Relaxed point defects in CuInTeS (I212121)

Each is one defect in a periodic cell, named by the atoms that it adds and removes. Nearby atoms may have rearranged, and its site needn't be the most stable one. Unless it was free, the lattice is the bulk crystal's, which may come from another functional.

One interstitial H atom (Cu12HIn12S12Te12, charge +1), loosely relaxed in r2SCAN+rVV10:
49
Lattice="-2.9168 -8.8333 -5.8556 2.9168 -8.8333 5.8556 -11.6674 0 0" pbc="T T T"
In -11.513 -10.409 -4.364
In -5.848 -10.306 -4.286
Cu -8.701 -7.349 -4.084
Cu -2.94 -7.253 -4.14
S -13.039 -8.588 -3.085
S -4.341 -11.909 -2.988
S -9.991 -5.802 -2.969
S -10.024 -11.802 -2.903
S -7.393 -8.824 -2.928
S -4.251 -5.827 -2.94
H -1.94 -9.348 -2.08
Cu -8.693 -10.317 -1.776
Cu -8.675 -4.362 -1.763
Cu -2.919 -4.36 -1.796
In -11.65 -13.285 -1.609
In -5.897 -13.335 -1.562
In -5.824 -7.325 -1.622
In -11.451 -7.193 -1.496
Cu -3.35 -10.823 -1.369
Te -7.243 -17.384 0.004
Te -1.434 -17.414 0.026
Te -10.156 -14.97 -0.025
Te -4.335 -14.989 -0.01
Te -7.253 -11.514 -0.006
Te -1.377 -11.519 -0.002
Te -10.158 -9.101 -0.017
Te -4.404 -9.037 0.013
Te -7.269 -5.631 -0.001
Te -1.472 -5.6 -0.043
Te -10.204 -3.23 0.016
Te -4.377 -3.209 0.001
In -8.736 -13.215 1.559
In -2.92 -13.223 1.554
In -8.697 -7.383 1.575
In -2.845 -7.371 1.572
Cu -5.821 -10.307 1.785
Cu 0.058 -10.258 1.786
Cu 0.009 -4.496 1.751
Cu -5.811 -4.449 1.775
S -4.45 -11.732 2.92
S 1.365 -11.749 2.922
S -7.154 -8.854 2.943
S -1.288 -8.819 2.935
S -4.492 -5.946 2.896
S 1.367 -5.916 2.909
Cu -5.801 -7.409 4.076
Cu 0.051 -7.371 4.095
In -8.729 -10.307 4.301
In -2.869 -10.288 4.275

One interstitial H atom (Cu12HIn12S12Te12, charge -1), loosely relaxed in r2SCAN+rVV10:
49
Lattice="-2.9168 -8.8333 -5.8556 2.9168 -8.8333 5.8556 -11.6674 0 0" pbc="T T T"
In -11.676 -10.274 -4.298
In -5.811 -10.326 -4.261
Cu -2.967 -7.359 -4.067
Cu -8.715 -7.439 -4.021
S -10.064 -5.907 -2.966
S -10.126 -11.735 -2.916
S -4.201 -11.71 -2.918
S -7.374 -8.883 -2.867
S -1.586 -8.812 -2.942
S -4.275 -5.878 -2.894
In -5.717 -13.49 -1.757
Cu -8.759 -4.418 -1.815
Cu -2.897 -4.404 -1.794
Cu -8.696 -10.387 -1.705
Cu -2.936 -10.229 -1.718
In -11.685 -13.256 -1.587
In -11.638 -7.375 -1.617
In -5.796 -7.396 -1.519
Te -7.115 -11.618 -0.092
Te -1.381 -5.597 -0.117
Te -7.27 -17.388 -0.016
Te -1.447 -17.434 -0.012
Te -10.255 -14.973 0.034
Te -1.48 -11.53 -0.006
Te -10.198 -9.122 -0.018
Te -7.334 -5.641 -0.037
Te -10.182 -3.188 -0.025
Te -4.365 -3.224 0.023
Te -4.356 -15.022 0.127
Te -4.246 -8.946 0.12
In -8.667 -13.24 1.498
In -2.925 -13.235 1.611
In -8.774 -7.365 1.576
Cu -5.783 -10.291 1.701
Cu -5.945 -4.384 1.747
Cu 0.004 -4.373 1.741
Cu 0.004 -10.35 1.754
In -2.797 -7.094 1.773
S 1.375 -11.803 2.868
S -4.488 -11.745 2.946
S -7.208 -8.889 2.888
S -1.294 -8.883 2.94
H -1.865 -5.888 2.931
S 1.311 -5.882 2.92
S -4.766 -5.886 2.956
Cu -5.961 -7.431 4.111
Cu -0.022 -7.355 4.116
In -8.773 -10.338 4.261
In -2.877 -10.304 4.294
